Relaxed point defects in BaTm2Te4 (Pnma)

Each is one defect in a periodic cell, named by the atoms that it adds and removes. Nearby atoms may have rearranged, and its site needn't be the most stable one. Unless it was free, the lattice is the bulk crystal's, which may come from another functional.

K in place of one Ba atom (Ba11KTe48Tm24, charge -1), relaxed in r2SCAN:
84
Lattice="0 -13.2915 0 -13.6982 0 0 0 0 -16.1017" pbc="T T T"
Te -11.997 -9.973 -15.658
Te -11.995 -1.108 -15.659
Te -11.986 -5.54 -15.642
Te -8.081 -9.964 -14.905
Te -8.094 -5.536 -14.894
Te -8.081 -1.104 -14.904
Tm -1.114 -9.974 -14.551
Tm -1.117 -5.537 -14.548
Tm -1.111 -1.1 -14.55
Tm -6.072 -7.76 -14.35
Tm -6.072 -3.306 -14.352
Tm -6.097 -12.178 -14.328
Te -4.064 -9.965 -13.579
Te -4.063 -5.536 -13.569
Te -4.064 -1.109 -13.582
Ba -10.437 -7.822 -13.369
Ba -10.437 -3.26 -13.37
K -10.429 -12.185 -13.332
Te -0.431 -12.18 -12.63
Te -0.391 -7.754 -12.627
Te -0.389 -3.319 -12.628
Te -7.196 -12.184 -11.511
Te -7.227 -7.752 -11.527
Te -7.229 -3.321 -11.528
Ba -3.586 -12.184 -10.789
Ba -3.58 -7.759 -10.791
Ba -3.581 -3.317 -10.791
Te -10.911 -5.539 -10.601
Te -10.907 -9.964 -10.541
Te -10.908 -1.115 -10.542
Tm -12.894 -12.187 -9.864
Tm -12.902 -7.767 -9.821
Tm -12.901 -3.314 -9.82
Tm -7.968 -9.977 -9.619
Tm -7.975 -5.536 -9.616
Tm -7.969 -1.097 -9.619
Te -1.237 -9.968 -9.259
Te -1.235 -5.538 -9.259
Te -1.237 -1.109 -9.258
Te -5.137 -9.963 -8.499
Te -5.144 -5.538 -8.513
Te -5.139 -1.114 -8.5
Te -8.547 -12.183 -7.59
Te -8.549 -7.749 -7.597
Te -8.551 -3.324 -7.596
Te -12.473 -12.186 -6.86
Te -12.467 -7.749 -6.838
Te -12.468 -3.331 -6.837
Tm -5.726 -12.184 -6.497
Tm -5.729 -7.753 -6.5
Tm -5.73 -3.324 -6.5
Tm -0.784 -9.971 -6.287
Tm -0.788 -5.539 -6.28
Tm -0.786 -1.107 -6.286
Te -2.788 -12.183 -5.514
Te -2.791 -7.753 -5.513
Te -2.791 -3.322 -5.514
Ba -10.12 -9.97 -5.331
Ba -10.115 -5.538 -5.323
Ba -10.12 -1.105 -5.33
Te -6.46 -9.967 -4.579
Te -6.462 -5.538 -4.581
Te -6.46 -1.11 -4.578
Te -13.313 -9.978 -3.484
Te -13.314 -5.542 -3.472
Te -13.313 -1.106 -3.485
Ba -3.261 -9.966 -2.73
Ba -3.26 -5.536 -2.734
Ba -3.261 -1.105 -2.73
Te -9.632 -12.185 -2.551
Te -9.64 -7.754 -2.546
Te -9.64 -3.323 -2.545
Tm -7.635 -9.974 -1.76
Tm -7.643 -5.542 -1.77
Tm -7.636 -1.111 -1.76
Tm -12.568 -12.186 -1.537
Tm -12.585 -7.769 -1.542
Tm -12.586 -3.312 -1.542
Te -5.609 -12.186 -1.213
Te -5.613 -7.745 -1.228
Te -5.612 -3.334 -1.229
Te -1.71 -12.184 -0.465
Te -1.721 -7.746 -0.457
Te -1.72 -3.329 -0.456

K in place of one Ba atom (Ba11KTe48Tm24, charge -1), relaxed in HSE06:
84
Lattice="0 -13.2915 0 -13.6982 0 0 0 0 -16.1017" pbc="T T T"
Te -12.008 -9.962 -15.672
Te -12.005 -1.117 -15.674
Te -11.992 -5.54 -15.646
Te -8.061 -9.953 -14.91
Te -8.086 -5.538 -14.893
Te -8.061 -1.117 -14.91
Tm -1.115 -9.973 -14.548
Tm -1.118 -5.537 -14.545
Tm -1.112 -1.1 -14.549
Tm -6.091 -12.179 -14.323
Tm -6.062 -7.754 -14.347
Tm -6.063 -3.313 -14.349
Te -4.064 -9.962 -13.572
Te -4.057 -5.537 -13.558
Te -4.062 -1.111 -13.572
Ba -10.432 -7.813 -13.371
Ba -10.436 -3.266 -13.371
K -10.435 -12.187 -13.346
Te -0.47 -12.181 -12.62
Te -0.395 -7.752 -12.628
Te -0.393 -3.319 -12.629
Te -7.165 -12.183 -11.491
Te -7.232 -7.752 -11.527
Te -7.232 -3.322 -11.527
Ba -3.587 -12.183 -10.79
Ba -3.58 -7.758 -10.788
Ba -3.58 -3.318 -10.788
Te -10.909 -5.539 -10.61
Te -10.907 -9.949 -10.535
Te -10.907 -1.13 -10.535
Tm -12.887 -12.186 -9.869
Tm -12.899 -7.759 -9.82
Tm -12.899 -3.318 -9.821
Tm -7.964 -9.975 -9.619
Tm -7.973 -5.537 -9.618
Tm -7.965 -1.099 -9.619
Te -1.223 -9.967 -9.258
Te -1.226 -5.537 -9.255
Te -1.225 -1.108 -9.258
Te -5.139 -9.963 -8.495
Te -5.144 -5.539 -8.509
Te -5.14 -1.115 -8.495
Te -8.549 -12.183 -7.594
Te -8.549 -7.75 -7.6
Te -8.549 -3.325 -7.599
Te -12.478 -12.185 -6.861
Te -12.476 -7.75 -6.836
Te -12.476 -3.33 -6.836
Tm -5.729 -12.184 -6.496
Tm -5.732 -7.753 -6.497
Tm -5.732 -3.325 -6.496
Tm -0.789 -9.972 -6.283
Tm -0.793 -5.539 -6.277
Tm -0.789 -1.106 -6.284
Te -2.79 -12.183 -5.507
Te -2.791 -7.753 -5.508
Te -2.791 -3.322 -5.508
Ba -10.118 -9.969 -5.332
Ba -10.113 -5.538 -5.325
Ba -10.118 -1.107 -5.332
Te -6.455 -9.967 -4.581
Te -6.46 -5.539 -4.58
Te -6.455 -1.11 -4.581
Te -13.311 -9.976 -3.482
Te -13.313 -5.542 -3.475
Te -13.31 -1.108 -3.483
Ba -3.263 -9.964 -2.73
Ba -3.262 -5.535 -2.734
Ba -3.263 -1.105 -2.73
Te -9.634 -12.185 -2.561
Te -9.642 -7.754 -2.553
Te -9.643 -3.325 -2.554
Tm -7.638 -9.972 -1.766
Tm -7.647 -5.542 -1.77
Tm -7.639 -1.112 -1.766
Tm -12.572 -12.186 -1.542
Tm -12.591 -7.763 -1.55
Tm -12.592 -3.318 -1.55
Te -5.62 -12.186 -1.212
Te -5.62 -7.745 -1.228
Te -5.62 -3.334 -1.23
Te -1.71 -12.183 -0.463
Te -1.721 -7.746 -0.454
Te -1.721 -3.329 -0.454

K in place of one Ba atom (Ba11KTe48Tm24, atomic moments summing to 0.7 μB), relaxed in HSE06:
84
Lattice="0 -13.2915 0 -13.6982 0 0 0 0 -16.1017" pbc="T T T"
Te -12.004 -9.972 -15.677
Te -11.99 -5.543 -15.655
Te -12.005 -1.118 -15.679
Te -8.071 -9.956 -14.919
Te -8.092 -5.536 -14.902
Te -8.07 -1.114 -14.918
Tm -1.118 -9.976 -14.555
Tm -1.119 -1.102 -14.553
Tm -1.119 -5.539 -14.549
Tm -6.073 -7.758 -14.354
Tm -6.073 -3.315 -14.355
Tm -6.1 -12.181 -14.331
Te -4.066 -9.963 -13.584
Te -4.062 -5.537 -13.573
Te -4.067 -1.109 -13.585
Ba -10.435 -7.821 -13.376
Ba -10.438 -3.26 -13.375
K -10.443 -12.186 -13.348
Te -0.452 -12.186 -12.635
Te -0.385 -7.759 -12.641
Te -0.383 -3.322 -12.643
Te -7.172 -12.182 -11.499
Te -7.23 -7.75 -11.528
Te -7.227 -3.319 -11.528
Ba -3.585 -12.187 -10.8
Ba -3.583 -7.759 -10.798
Ba -3.584 -3.32 -10.799
Te -10.906 -5.538 -10.607
Te -10.907 -9.95 -10.533
Te -10.906 -1.124 -10.534
Tm -12.885 -12.191 -9.87
Tm -12.895 -7.764 -9.821
Tm -12.892 -3.323 -9.824
Tm -7.966 -9.974 -9.623
Tm -7.973 -5.536 -9.622
Tm -7.966 -1.099 -9.621
Te -1.227 -9.967 -9.273
Te -1.227 -5.538 -9.268
Te -1.226 -1.111 -9.271
Te -5.135 -9.972 -8.496
Te -5.144 -5.546 -8.51
Te -5.136 -1.12 -8.496
Te -8.55 -12.182 -7.602
Te -8.554 -7.749 -7.609
Te -8.553 -3.324 -7.608
Te -12.481 -12.193 -6.862
Te -12.478 -7.754 -6.833
Te -12.478 -3.335 -6.837
Tm -5.73 -12.19 -6.498
Tm -5.734 -7.758 -6.501
Tm -5.734 -3.331 -6.501
Tm -0.797 -9.973 -6.293
Tm -0.802 -5.539 -6.285
Tm -0.799 -1.107 -6.291
Te -2.795 -12.189 -5.517
Te -2.797 -7.762 -5.518
Te -2.798 -3.329 -5.518
Ba -10.121 -9.975 -5.333
Ba -10.116 -5.541 -5.325
Ba -10.119 -1.109 -5.332
Te -6.463 -9.974 -4.587
Te -6.467 -5.545 -4.587
Te -6.462 -1.118 -4.587
Te -13.322 -9.977 -3.481
Te -13.327 -5.545 -3.471
Te -13.325 -1.108 -3.479
Ba -3.268 -9.972 -2.736
Ba -3.266 -5.54 -2.74
Ba -3.269 -1.11 -2.738
Te -9.637 -12.189 -2.555
Te -9.643 -7.76 -2.55
Te -9.644 -3.329 -2.55
Tm -7.635 -9.974 -1.77
Tm -7.645 -5.543 -1.775
Tm -7.637 -1.113 -1.77
Tm -12.59 -7.767 -1.553
Tm -12.592 -3.32 -1.555
Tm -12.574 -12.189 -1.55
Te -5.618 -12.192 -1.214
Te -5.619 -7.751 -1.229
Te -5.619 -3.338 -1.23
Te -1.717 -12.186 -0.465
Te -1.726 -7.748 -0.452
Te -1.725 -3.328 -0.453
